Relaxed structures from a DFT study of SiBrN(CH3)2 adsorbed on Si-terminated tetragonal MoSi2(112)

They can include metastable forms and reference structures, such as a clean host or a free molecule. Learned potentials proposed many of the starting structures, and made any amorphous part.

A slab (BrC2H6Mo24NSi61), relaxed in rev-vdW-DF2 with the first 48 atoms held:
95
Lattice="12.8556 0 0 -3.222 9.6417 0 0 0 25" pbc="T T F"
Si 3.178 3.18 6
Si 9.606 3.18 6
Si -0.039 6.394 6
Si 6.389 6.394 6
Si 3.172 9.608 6
Si 9.6 9.608 6
Si 5.609 2.397 6.673
Si 12.036 2.397 6.673
Si 2.392 5.611 6.673
Si 8.82 5.611 6.673
Si -0.825 8.825 6.673
Si 5.603 8.825 6.673
Mo 1.581 1.583 7.321
Mo 8.009 1.583 7.321
Mo 4.793 4.797 7.321
Mo 11.22 4.797 7.321
Mo 1.576 8.011 7.321
Mo 8.004 8.011 7.321
Si 3.982 0.769 7.968
Si 10.41 0.769 7.968
Si 0.765 3.983 7.968
Si 7.193 3.983 7.968
Si 3.977 7.197 7.968
Si 10.404 7.197 7.968
Si 3.196 3.199 8.641
Si 9.624 3.199 8.641
Si -0.02 6.413 8.641
Si 6.407 6.413 8.641
Si 3.191 9.627 8.641
Si 9.619 9.627 8.641
Mo 5.597 2.385 9.289
Mo 12.024 2.385 9.289
Mo 2.38 5.599 9.289
Mo 8.808 5.599 9.289
Mo -0.836 8.813 9.289
Mo 5.591 8.813 9.289
Si 1.57 1.571 9.937
Si 7.997 1.571 9.937
Si 4.781 4.785 9.937
Si 11.209 4.785 9.937
Si 1.564 7.999 9.937
Si 7.992 7.999 9.937
Si 4 0.787 10.609
Si 10.428 0.787 10.609
Si 0.784 4.001 10.609
Si 7.212 4.001 10.609
Si 3.995 7.215 10.609
Si 10.423 7.215 10.609
Mo 3.189 3.189 11.252
Mo 9.613 3.191 11.261
Mo -0.045 6.407 11.328
Mo 6.399 6.406 11.272
Mo 3.182 9.618 11.268
Mo 9.611 9.616 11.28
Si 5.614 2.406 11.846
Si 8.832 5.581 11.825
Si 12.025 2.406 11.863
Si 2.391 5.621 11.868
Si -0.797 8.803 11.867
Si 5.599 8.825 11.855
Si 1.575 1.608 12.624
Si 8.003 1.59 12.725
Si 4.789 4.782 12.694
Si 11.227 4.808 12.74
Si 7.981 8.036 12.695
Si 1.566 8.034 12.762
Mo 4.021 0.829 13.166
Mo 10.449 0.823 13.182
Mo 0.831 3.983 13.156
Mo 7.218 4.017 13.173
Mo 4.012 7.243 13.168
Mo 10.407 7.265 13.219
Si 3.193 3.145 13.849
Si 12.758 0.013 13.861
Si 9.605 3.263 13.855
Si 0.23 6.298 13.942
Si 6.309 6.443 13.873
Si 3.162 9.623 13.863
Si 8.617 5.876 14.248
Si 5.686 2.423 14.337
Si 11.985 2.58 14.369
Si 2.69 5.457 14.381
Si 5.554 8.998 14.354
Si -1.031 9.279 14.371
Si -1.448 6.866 15.414
H 1.134 8.211 16.158
N -0.968 8.505 16.192
H 9.852 8.956 16.626
C 0.363 8.585 16.844
C -2.01 9.084 17.08
H 0.583 9.634 17.093
H 1.406 0.516 17.223
Br -1.798 5.503 17.202
H 0.356 7.977 17.762
H -1.992 8.567 18.051

A slab (BrC2H6Mo24NSi61), relaxed in rev-vdW-DF2 with the first 48 atoms held:
95
Lattice="12.8556 0 0 -3.222 9.6417 0 0 0 25" pbc="T T F"
Si 3.178 3.18 6
Si 9.606 3.18 6
Si -0.039 6.394 6
Si 6.389 6.394 6
Si 3.172 9.608 6
Si 9.6 9.608 6
Si 5.609 2.397 6.673
Si 12.036 2.397 6.673
Si 2.392 5.611 6.673
Si 8.82 5.611 6.673
Si -0.825 8.825 6.673
Si 5.603 8.825 6.673
Mo 1.581 1.583 7.321
Mo 8.009 1.583 7.321
Mo 4.793 4.797 7.321
Mo 11.22 4.797 7.321
Mo 1.576 8.011 7.321
Mo 8.004 8.011 7.321
Si 3.982 0.769 7.968
Si 10.41 0.769 7.968
Si 0.765 3.983 7.968
Si 7.193 3.983 7.968
Si 3.977 7.197 7.968
Si 10.404 7.197 7.968
Si 3.196 3.199 8.641
Si 9.624 3.199 8.641
Si -0.02 6.413 8.641
Si 6.407 6.413 8.641
Si 3.191 9.627 8.641
Si 9.619 9.627 8.641
Mo 5.597 2.385 9.289
Mo 12.024 2.385 9.289
Mo 2.38 5.599 9.289
Mo 8.808 5.599 9.289
Mo -0.836 8.813 9.289
Mo 5.591 8.813 9.289
Si 1.57 1.571 9.937
Si 7.997 1.571 9.937
Si 4.781 4.785 9.937
Si 11.209 4.785 9.937
Si 1.564 7.999 9.937
Si 7.992 7.999 9.937
Si 4 0.787 10.609
Si 10.428 0.787 10.609
Si 0.784 4.001 10.609
Si 7.212 4.001 10.609
Si 3.995 7.215 10.609
Si 10.423 7.215 10.609
Mo 3.18 3.187 11.28
Mo 9.616 3.203 11.29
Mo -0.03 6.382 11.277
Mo 6.393 6.409 11.27
Mo 3.174 9.617 11.27
Mo 9.63 9.626 11.304
Si 5.598 2.408 11.864
Si 12.053 2.375 11.854
Si 2.38 5.621 11.88
Si 8.818 5.617 11.868
Si -0.82 8.807 11.863
Si 5.601 8.825 11.851
Si 1.637 1.55 12.532
Si 7.984 1.558 12.677
Si 4.805 4.819 12.682
Si 11.194 4.842 12.662
Si 1.584 7.981 12.726
Si 7.984 8.015 12.714
Mo 4.026 0.808 13.164
Mo 10.439 0.81 13.158
Mo 0.821 3.95 13.224
Mo 7.205 4.045 13.172
Mo -2.397 7.25 13.192
Mo 4.02 7.262 13.174
Si 3.264 3.163 13.857
Si 9.413 3.18 13.881
Si 0.024 6.309 13.886
Si 6.359 6.428 13.875
Si 3.182 9.602 13.876
Si 9.592 9.634 13.898
Si 11.623 2.867 14.32
Si -0.491 8.635 14.333
Si 5.655 8.924 14.342
Si 5.817 2.324 14.372
Si 2.704 5.504 14.389
Si 8.707 5.896 14.368
Si 1.016 2.02 15
N -0.631 2.508 16.063
H 11.409 0.559 16.252
H 0.096 4.489 16.319
C 11.558 1.459 16.863
Br 2.294 1.636 16.891
C -0.453 3.729 16.891
H 10.573 1.818 17.202
H 11.415 4.131 17.169
H 12.183 1.22 17.736
H 0.115 3.475 17.797

A slab (BrC2H6Mo24NSi61), relaxed in rev-vdW-DF2 with the first 48 atoms held:
95
Lattice="12.8556 0 0 -3.222 9.6417 0 0 0 25" pbc="T T F"
Si 3.178 3.18 6
Si 9.606 3.18 6
Si -0.039 6.394 6
Si 6.389 6.394 6
Si 3.172 9.608 6
Si 9.6 9.608 6
Si 5.609 2.397 6.673
Si 12.036 2.397 6.673
Si 2.392 5.611 6.673
Si 8.82 5.611 6.673
Si -0.825 8.825 6.673
Si 5.603 8.825 6.673
Mo 1.581 1.583 7.321
Mo 8.009 1.583 7.321
Mo 4.793 4.797 7.321
Mo 11.22 4.797 7.321
Mo 1.576 8.011 7.321
Mo 8.004 8.011 7.321
Si 3.982 0.769 7.968
Si 10.41 0.769 7.968
Si 0.765 3.983 7.968
Si 7.193 3.983 7.968
Si 3.977 7.197 7.968
Si 10.404 7.197 7.968
Si 3.196 3.199 8.641
Si 9.624 3.199 8.641
Si -0.02 6.413 8.641
Si 6.407 6.413 8.641
Si 3.191 9.627 8.641
Si 9.619 9.627 8.641
Mo 5.597 2.385 9.289
Mo 12.024 2.385 9.289
Mo 2.38 5.599 9.289
Mo 8.808 5.599 9.289
Mo -0.836 8.813 9.289
Mo 5.591 8.813 9.289
Si 1.57 1.571 9.937
Si 7.997 1.571 9.937
Si 4.781 4.785 9.937
Si 11.209 4.785 9.937
Si 1.564 7.999 9.937
Si 7.992 7.999 9.937
Si 4 0.787 10.609
Si 10.428 0.787 10.609
Si 0.784 4.001 10.609
Si 7.212 4.001 10.609
Si 3.995 7.215 10.609
Si 10.423 7.215 10.609
Mo 3.18 3.19 11.27
Mo 9.635 3.198 11.305
Mo -0.036 6.401 11.28
Mo 6.399 6.417 11.29
Mo 3.176 9.623 11.27
Mo 9.609 9.596 11.277
Si 5.606 2.397 11.851
Si 12.041 2.379 11.863
Si 2.382 5.622 11.864
Si 8.836 5.589 11.854
Si -0.837 8.835 11.878
Si 5.601 8.83 11.869
Si -1.58 4.764 12.532
Si 1.588 1.553 12.726
Si 7.989 1.588 12.714
Si 4.767 4.772 12.677
Si 1.588 8.032 12.682
Si 7.977 8.057 12.661
Mo 4.025 0.834 13.174
Mo 10.464 0.823 13.192
Mo 0.809 4.022 13.163
Mo 7.222 4.024 13.158
Mo -2.395 7.165 13.224
Mo 3.988 7.26 13.173
Si 6.364 0 13.875
Si 3.188 3.174 13.876
Si 9.599 3.207 13.899
Si 0.047 6.376 13.857
Si 6.195 6.393 13.881
Si 9.662 9.524 13.886
Si -0.487 2.209 14.333
Si 5.662 2.494 14.343
Si 8.406 6.083 14.319
Si 2.6 5.537 14.373
Si -0.514 8.716 14.385
Si 5.491 9.109 14.368
Si 10.655 5.237 15.002
N 9.006 5.725 16.062
H 8.202 3.772 16.25
H 9.722 7.71 16.32
C 8.339 4.675 16.859
Br -0.925 4.855 16.894
C 9.177 6.946 16.89
H 7.348 5.029 17.187
H 8.187 7.342 17.168
H 8.957 4.444 17.74
H 9.745 6.694 17.797

A slab (BrC2H6Mo24NSi61), relaxed in rev-vdW-DF2 with the first 48 atoms held:
95
Lattice="12.8556 0 0 -3.222 9.6417 0 0 0 25" pbc="T T F"
Si 3.178 3.18 6
Si 9.606 3.18 6
Si -0.039 6.394 6
Si 6.389 6.394 6
Si 3.172 9.608 6
Si 9.6 9.608 6
Si 5.609 2.397 6.673
Si 12.036 2.397 6.673
Si 2.392 5.611 6.673
Si 8.82 5.611 6.673
Si -0.825 8.825 6.673
Si 5.603 8.825 6.673
Mo 1.581 1.583 7.321
Mo 8.009 1.583 7.321
Mo 4.793 4.797 7.321
Mo 11.22 4.797 7.321
Mo 1.576 8.011 7.321
Mo 8.004 8.011 7.321
Si 3.982 0.769 7.968
Si 10.41 0.769 7.968
Si 0.765 3.983 7.968
Si 7.193 3.983 7.968
Si 3.977 7.197 7.968
Si 10.404 7.197 7.968
Si 3.196 3.199 8.641
Si 9.624 3.199 8.641
Si -0.02 6.413 8.641
Si 6.407 6.413 8.641
Si 3.191 9.627 8.641
Si 9.619 9.627 8.641
Mo 5.597 2.385 9.289
Mo 12.024 2.385 9.289
Mo 2.38 5.599 9.289
Mo 8.808 5.599 9.289
Mo -0.836 8.813 9.289
Mo 5.591 8.813 9.289
Si 1.57 1.571 9.937
Si 7.997 1.571 9.937
Si 4.781 4.785 9.937
Si 11.209 4.785 9.937
Si 1.564 7.999 9.937
Si 7.992 7.999 9.937
Si 4 0.787 10.609
Si 10.428 0.787 10.609
Si 0.784 4.001 10.609
Si 7.212 4.001 10.609
Si 3.995 7.215 10.609
Si 10.423 7.215 10.609
Mo 3.188 3.192 11.319
Mo 9.614 3.185 11.267
Mo -0.035 6.397 11.261
Mo 6.402 6.397 11.255
Mo 3.186 9.611 11.267
Mo 9.615 9.623 11.263
Si 12.029 2.411 11.825
Si 2.344 5.646 11.832
Si 5.608 8.823 11.847
Si 5.588 2.386 11.878
Si 8.824 5.617 11.851
Si -0.819 8.825 11.865
Si 4.903 4.791 12.593
Si 1.614 1.571 12.681
Si 8.024 1.557 12.704
Si 11.219 4.772 12.743
Si 1.592 7.971 12.746
Si 8.011 7.986 12.739
Mo 4.038 0.778 13.183
Mo 10.443 0.798 13.173
Mo 0.763 4.039 13.217
Mo 7.244 4.018 13.179
Mo -2.406 7.233 13.171
Mo 4.046 7.229 13.154
Si 9.653 9.548 13.824
Si 9.645 3.132 13.858
Si -0.005 6.332 13.867
Si 6.447 6.357 13.859
Si 3.212 9.525 13.87
Si 2.943 5.239 14.146
Si -0.583 2.173 14.331
Si 5.942 2.216 14.345
Si 9.07 5.489 14.335
Si 5.819 8.721 14.318
Si 3.184 2.836 14.352
Si -0.511 8.634 14.361
Si 1.315 3.454 15.577
N -0.138 2.388 16.221
H 11.459 4.102 16.326
H 1.02 0.639 16.532
C 11.667 3.19 16.906
C 0.196 1.183 17.014
H 10.745 2.591 16.977
H 12.172 0.522 17.077
Br 1.778 4.829 17.345
H -0.843 3.473 17.91
H 0.502 1.485 18.028

A slab (BrC2H6Mo24NSi61), relaxed in rev-vdW-DF2 with the first 48 atoms held:
95
Lattice="12.8556 0 0 -3.222 9.6417 0 0 0 25" pbc="T T F"
Si 3.178 3.18 6
Si 9.606 3.18 6
Si -0.039 6.394 6
Si 6.389 6.394 6
Si 3.172 9.608 6
Si 9.6 9.608 6
Si 5.609 2.397 6.673
Si 12.036 2.397 6.673
Si 2.392 5.611 6.673
Si 8.82 5.611 6.673
Si -0.825 8.825 6.673
Si 5.603 8.825 6.673
Mo 1.581 1.583 7.321
Mo 8.009 1.583 7.321
Mo 4.793 4.797 7.321
Mo 11.22 4.797 7.321
Mo 1.576 8.011 7.321
Mo 8.004 8.011 7.321
Si 3.982 0.769 7.968
Si 10.41 0.769 7.968
Si 0.765 3.983 7.968
Si 7.193 3.983 7.968
Si 3.977 7.197 7.968
Si 10.404 7.197 7.968
Si 3.196 3.199 8.641
Si 9.624 3.199 8.641
Si -0.02 6.413 8.641
Si 6.407 6.413 8.641
Si 3.191 9.627 8.641
Si 9.619 9.627 8.641
Mo 5.597 2.385 9.289
Mo 12.024 2.385 9.289
Mo 2.38 5.599 9.289
Mo 8.808 5.599 9.289
Mo -0.836 8.813 9.289
Mo 5.591 8.813 9.289
Si 1.57 1.571 9.937
Si 7.997 1.571 9.937
Si 4.781 4.785 9.937
Si 11.209 4.785 9.937
Si 1.564 7.999 9.937
Si 7.992 7.999 9.937
Si 4 0.787 10.609
Si 10.428 0.787 10.609
Si 0.784 4.001 10.609
Si 7.212 4.001 10.609
Si 3.995 7.215 10.609
Si 10.423 7.215 10.609
Mo 3.191 3.193 11.266
Mo 9.611 3.194 11.271
Mo -0.033 6.401 11.268
Mo 6.399 6.407 11.259
Mo 3.174 9.614 11.259
Mo 9.617 9.622 11.279
Si -0.813 8.809 11.837
Si 5.618 2.398 11.939
Si 12.04 2.395 11.854
Si 2.396 5.604 11.856
Si 8.819 5.612 11.858
Si 5.594 8.842 11.852
Si 4.812 4.829 12.643
Si 1.572 1.596 12.714
Si 11.203 4.811 12.723
Si 1.56 7.999 12.709
Si 7.986 8.008 12.721
Si 7.991 1.602 12.77
Mo 4.031 0.771 13.148
Mo 10.446 0.815 13.177
Mo 0.815 4.021 13.178
Mo 7.225 4.043 13.191
Mo -2.414 7.245 13.198
Mo 4.018 7.22 13.162
Si 3.147 3.206 13.829
Si 3.233 9.611 13.819
Si 12.761 0.005 13.864
Si 9.557 3.213 13.875
Si 6.374 6.41 13.86
Si -0.083 6.454 13.869
Si 11.916 2.659 14.329
Si 8.783 5.762 14.33
Si 2.253 5.877 14.339
Si 5.674 8.856 14.346
Si -1.001 9.206 14.375
Si 5.365 2.766 14.618
Si 4.476 0.701 15.571
H 1.874 1.953 16.066
N -0.54 9.628 16.214
H 0.033 7.652 16.742
C 1.863 1.099 16.761
H 0.82 0.771 16.894
C -0.594 8.465 17.13
Br 2.584 9.234 17.083
H -1.636 8.113 17.2
H 2.276 1.413 17.733
H -0.232 8.752 18.128
